Relaxed structures from a DFT study of As on N's site in Si3N4 (P63/m)

They can include metastable forms and reference structures, such as a clean host or a free molecule. Learned potentials proposed many of the starting structures, and made any amorphous part.

A periodic cell (AsN95Si72), relaxed in r2SCAN:
168
Lattice="0 -13.173 0 11.4081 -6.5865 0 -3.8027 6.5865 11.6245" pbc="T T T"
N 8.606 -15.291 0.735
Si 5.386 -14.686 0.733
Si 10.025 -14.316 0.732
N 5.208 -12.957 0.728
N 1.36 -11.229 0.725
N 8.993 -11.218 0.727
Si -0.222 -10.514 0.725
Si 7.42 -10.492 0.725
N -0.044 -8.802 0.727
N 7.745 -8.795 0.722
Si 1.556 -8.172 0.727
Si 9.317 -8.105 0.719
As 4.487 -7.92 0.728
Si 6.616 -7.537 0.726
N 1.409 -6.432 0.728
N 8.996 -6.386 0.724
N 5.216 -4.619 0.728
Si 3.613 -3.937 0.729
N 1.043 -2.204 0.717
N 3.807 -2.212 0.73
Si 2.43 -1.169 0.722
N 10.391 -17.596 2.181
Si 7.817 -15.801 2.182
N 6.221 -15.132 2.182
N 2.393 -13.391 2.172
N 10.009 -13.378 2.191
Si 5.187 -12.009 2.181
Si 2.191 -11.668 2.182
Si 9.829 -11.659 2.182
N 3.791 -10.994 2.207
N 6.579 -10.964 2.168
N 10.096 -8.543 2.186
Si 1.394 -5.469 2.178
Si 8.981 -5.422 2.19
Si 6.064 -5.014 2.202
N 0.019 -4.412 2.174
N 2.797 -4.44 2.178
N 7.64 -4.335 2.176
Si 0.251 -2.701 2.175
Si 3.905 -9.281 2.338
N 2.261 -8.702 2.252
N 6.459 -6.695 2.264
N 8.597 -15.316 3.641
Si 5.392 -14.688 3.637
Si 10.002 -14.319 3.648
N 5.218 -12.961 3.631
N 1.356 -11.226 3.639
N 8.983 -11.201 3.626
Si -0.225 -10.511 3.642
Si 7.399 -10.492 3.629
N 7.62 -8.781 3.623
Si 9.215 -8.1 3.621
Si 6.249 -7.727 3.648
N 1.407 -6.401 3.644
N 9.049 -6.376 3.638
N 5.184 -4.613 3.638
Si 3.595 -3.919 3.632
N 1.045 -2.197 3.625
N 3.806 -2.201 3.63
Si 2.43 -1.159 3.627
N -0.06 -8.795 3.687
N 4.809 -8.73 3.717
Si 1.522 -8.132 3.68
Si 5.18 -12.011 5.084
Si 2.206 -11.655 5.087
N 3.797 -10.968 5.099
N 6.584 -10.994 5.076
Si 3.998 -9.246 5.147
N 2.399 -8.572 5.118
N -1.416 -6.783 5.096
N 6.201 -6.788 5.107
Si 1.382 -5.438 5.088
Si 8.988 -5.433 5.09
Si -1.594 -5.062 5.085
Si 6.017 -5.068 5.093
N 0.001 -4.395 5.078
N 2.788 -4.421 5.085
N 7.606 -4.391 5.081
Si 0.213 -2.68 5.062
Si 7.807 -2.673 5.086
N -1.371 -1.976 5.071
N 6.223 -1.972 5.087
N 2.405 -0.205 5.073
N -1.025 2.172 5.1
N 8.622 -15.349 6.533
N 5.207 -12.968 6.531
N 1.37 -11.207 6.54
N 8.975 -11.198 6.534
Si -0.215 -10.501 6.547
Si 7.389 -10.495 6.531
N 7.594 -8.78 6.518
Si 9.186 -8.11 6.514
Si -1.387 -7.74 6.541
N 1.404 -6.38 6.548
N 9.01 -6.386 6.537
N 5.179 -4.609 6.542
Si 3.592 -3.913 6.539
N 1.018 -2.169 6.5
N 3.8 -2.198 6.536
Si 5.391 -1.52 6.537
Si 2.423 -1.154 6.523
N -0.011 -8.783 6.562
N 4.811 -8.751 6.583
Si 1.576 -8.106 6.565
Si 6.217 -7.737 6.552
Si 0.198 -2.66 7.934
Si 5.184 -12.02 7.983
N 3.801 -10.977 8.005
N 6.579 -10.999 7.976
Si 3.999 -9.259 8.021
N 2.414 -8.561 8.01
N -1.407 -6.79 7.992
N 6.192 -6.78 7.996
Si 1.378 -5.423 7.995
Si -1.598 -5.066 7.986
Si 6.014 -5.06 7.994
N -0.006 -4.381 7.981
N 2.785 -4.408 7.995
N 7.609 -4.395 7.99
Si 7.822 -2.68 7.983
N -1.402 -1.987 7.962
N 6.238 -1.973 7.984
N 2.405 -0.205 7.968
Si -2.421 1.146 7.993
Si 2.212 1.515 7.987
N -1.017 2.164 8
Si 7.379 -10.511 9.434
N 7.545 -8.795 9.392
Si -1.376 -7.746 9.439
Si 6.2 -7.732 9.442
N 1.414 -6.373 9.449
N -2.447 -4.638 9.435
Si 3.598 -3.906 9.444
N 3.821 -2.196 9.442
N 1.008 -2.144 9.364
Si -2.28 -1.547 9.399
Si 5.416 -1.513 9.438
Si 2.449 -1.142 9.428
N -2.396 0.184 9.438
N 5.248 0.21 9.433
N 1.379 1.97 9.443
N -2.76 4.389 9.428
N 0.001 -8.787 9.456
N 4.794 -8.728 9.458
Si 1.585 -8.1 9.457
N 5.182 -4.613 9.452
Si -0.209 2.667 9.451
Si 0.103 -2.694 10.742
N -1.542 -2.115 10.827
N 2.657 -0.109 10.812
Si 5.178 -12.009 10.882
N 6.588 -11.01 10.894
N 3.837 -10.922 10.907
Si 4.013 -9.215 10.915
N 2.417 -8.546 10.909
N -1.412 -6.804 10.896
N 6.207 -6.791 10.897
Si 1.384 -5.422 10.899
Si -1.613 -5.082 10.892
Si 6.027 -5.072 10.897
N -0.012 -4.407 10.873
N 2.777 -4.377 10.906
N 7.625 -4.412 10.897
N 6.294 -1.956 10.875
Si -2.408 1.117 10.902
Si 2.26 1.571 10.878
N -1.006 2.146 10.904
Si -3.552 3.885 10.882
